Relaxed structures: Fr2AgSbCl6

One point defect at a time was put into Fr2AgSbCl6: Cl interstitial; H interstitial. The perfect cell has 30 atoms. Its lattice was held, and the atoms relaxed.

Fr2AgSbCl6 (Fm-3m), relaxed in HSE06:
{"group": "Fm-3m", "cell": {"a": 10.852}, "sites": [["Ag", "4a", 0, 0, 0], ["Cl", "24e", 0, 0, 0.2554], ["Fr", "8c", 0.25, 0.25, 0.25], ["Sb", "4b", 0, 0, 0.5]]}

A neutral Cl interstitial in Fr2AgSbCl6 (Fm-3m), 30-atom cell, spin-polarized, relaxed in HSE06:
{"group": "C2/m", "cell": {"a": 10.852, "b": 10.852, "c": 17.158, "beta": 108.43}, "sites": [["Ag", "2a", 0, 0, 0], ["Ag", "4i", 0.1635, 0.5, 0.3281], ["Cl", "2c", 0, 0, 0.5], ["Cl", "4g", 0, 0.2538, 0], ["Cl", "4i", 0.0633, 0.5, 0.1604], ["Cl", "4i", 0.0927, 0, 0.1726], ["Cl", "4i", 0.1076, 0, 0.7105], ["Cl", "4i", 0.11, 0.5, 0.6753], ["Cl", "4i", 0.2411, 0.5, 0.4884], ["Cl", "4i", 0.2496, 0.5, 0.0075], ["Cl", "8j", 0.1493, 0.2425, 0.324], ["Fr", "4h", 0, 0.2985, 0.5], ["Fr", "8j", 0.1741, 0.2585, 0.838], ["Sb", "2b", 0, 0.5, 0], ["Sb", "4i", 0.1442, 0, 0.3252]]}

A neutral Cl interstitial in Fr2AgSbCl6 (Fm-3m), 30-atom cell, spin-polarized, relaxed in PBEsol:
{"group": "C2/m", "cell": {"a": 10.612, "b": 10.612, "c": 16.779, "beta": 108.43}, "sites": [["Ag", "2a", 0, 0, 0], ["Ag", "4i", 0.1648, 0.5, 0.3314], ["Cl", "2c", 0, 0, 0.5], ["Cl", "4g", 0, 0.2499, 0], ["Cl", "4i", 0.066, 0.5, 0.1642], ["Cl", "4i", 0.0884, 0, 0.1693], ["Cl", "4i", 0.1065, 0.5, 0.6757], ["Cl", "4i", 0.1131, 0, 0.7089], ["Cl", "4i", 0.2291, 0.5, 0.4913], ["Cl", "4i", 0.2469, 0, 0.9929], ["Cl", "8j", 0.1534, 0.2482, 0.3288], ["Fr", "4h", 0, 0.2935, 0.5], ["Fr", "8j", 0.1741, 0.2585, 0.8376], ["Sb", "2b", 0, 0.5, 0], ["Sb", "4i", 0.1468, 0, 0.3303]]}

A neutral Cl interstitial in Fr2AgSbCl6 (Fm-3m), 30-atom cell, spin-polarized, relaxed in r2SCAN:
{"group": "C2/m", "cell": {"a": 10.763, "b": 10.763, "c": 17.017, "beta": 108.43}, "sites": [["Ag", "2a", 0, 0, 0], ["Ag", "4i", 0.1636, 0.5, 0.3284], ["Cl", "2c", 0, 0, 0.5], ["Cl", "4g", 0, 0.2513, 0], ["Cl", "4i", 0.0662, 0.5, 0.1623], ["Cl", "4i", 0.0901, 0, 0.1701], ["Cl", "4i", 0.1058, 0.5, 0.6762], ["Cl", "4i", 0.1087, 0, 0.7087], ["Cl", "4i", 0.2398, 0.5, 0.4892], ["Cl", "4i", 0.2482, 0, 0.9933], ["Cl", "8j", 0.1526, 0.2455, 0.3258], ["Fr", "4h", 0, 0.2976, 0.5], ["Fr", "8j", 0.1737, 0.2576, 0.8383], ["Sb", "2b", 0, 0.5, 0], ["Sb", "4i", 0.1459, 0, 0.326]]}

A neutral H interstitial in Fr2AgSbCl6 (Fm-3m), 30-atom cell, spin-polarized, relaxed in HSE06:
{"group": "C2/m", "cell": {"a": 10.852, "b": 10.852, "c": 17.158, "beta": 108.43}, "sites": [["Ag", "2a", 0, 0, 0], ["Ag", "4i", 0.1677, 0.5, 0.3336], ["Cl", "4g", 0, 0.255, 0], ["Cl", "4i", 0.0806, 0, 0.6726], ["Cl", "4i", 0.081, 0.5, 0.1628], ["Cl", "4i", 0.086, 0, 0.1704], ["Cl", "4i", 0.0902, 0.5, 0.6698], ["Cl", "4i", 0.2451, 0.5, 0.0002], ["Cl", "4i", 0.2467, 0.5, 0.5029], ["Cl", "8j", 0.1661, 0.2444, 0.3326], ["Fr", "4h", 0, 0.2658, 0.5], ["Fr", "8j", 0.167, 0.2503, 0.8339], ["H", "2c", 0, 0, 0.5], ["Sb", "2b", 0, 0.5, 0], ["Sb", "4i", 0.165, 0, 0.3321]]}

A neutral H interstitial in Fr2AgSbCl6 (Fm-3m), 30-atom cell, spin-polarized, relaxed in PBEsol:
{"group": "C2/m", "cell": {"a": 10.612, "b": 10.612, "c": 16.779, "beta": 108.43}, "sites": [["Ag", "2a", 0, 0, 0], ["Ag", "4i", 0.167, 0.5, 0.3335], ["Cl", "4g", 0, 0.2505, 0], ["Cl", "4i", 0.0826, 0.5, 0.1661], ["Cl", "4i", 0.0837, 0, 0.1672], ["Cl", "4i", 0.0853, 0, 0.6709], ["Cl", "4i", 0.0858, 0.5, 0.6694], ["Cl", "4i", 0.2474, 0.5, 0.5], ["Cl", "4i", 0.2495, 0.5, 0.0001], ["Cl", "8j", 0.1662, 0.2493, 0.3329], ["Fr", "4h", 0, 0.2636, 0.5], ["Fr", "8j", 0.1671, 0.2502, 0.8338], ["H", "2c", 0, 0, 0.5], ["Sb", "2b", 0, 0.5, 0], ["Sb", "4i", 0.1652, 0, 0.3326]]}

A neutral H interstitial in Fr2AgSbCl6 (Fm-3m), 30-atom cell, spin-polarized, relaxed in r2SCAN:
{"group": "C2/m", "cell": {"a": 10.763, "b": 10.763, "c": 17.017, "beta": 108.43}, "sites": [["Ag", "2a", 0, 0, 0], ["Ag", "4i", 0.1672, 0.5, 0.3333], ["Cl", "4g", 0, 0.2526, 0], ["Cl", "4i", 0.0818, 0.5, 0.1644], ["Cl", "4i", 0.0834, 0, 0.6718], ["Cl", "4i", 0.0845, 0, 0.1684], ["Cl", "4i", 0.0876, 0.5, 0.6695], ["Cl", "4i", 0.2469, 0.5, 0.5012], ["Cl", "4i", 0.2475, 0.5, 0.0002], ["Cl", "8j", 0.1661, 0.2472, 0.3328], ["Fr", "4h", 0, 0.264, 0.5], ["Fr", "8j", 0.1671, 0.2502, 0.834], ["H", "2c", 0, 0, 0.5], ["Sb", "2b", 0, 0.5, 0], ["Sb", "4i", 0.1647, 0, 0.3322]]}
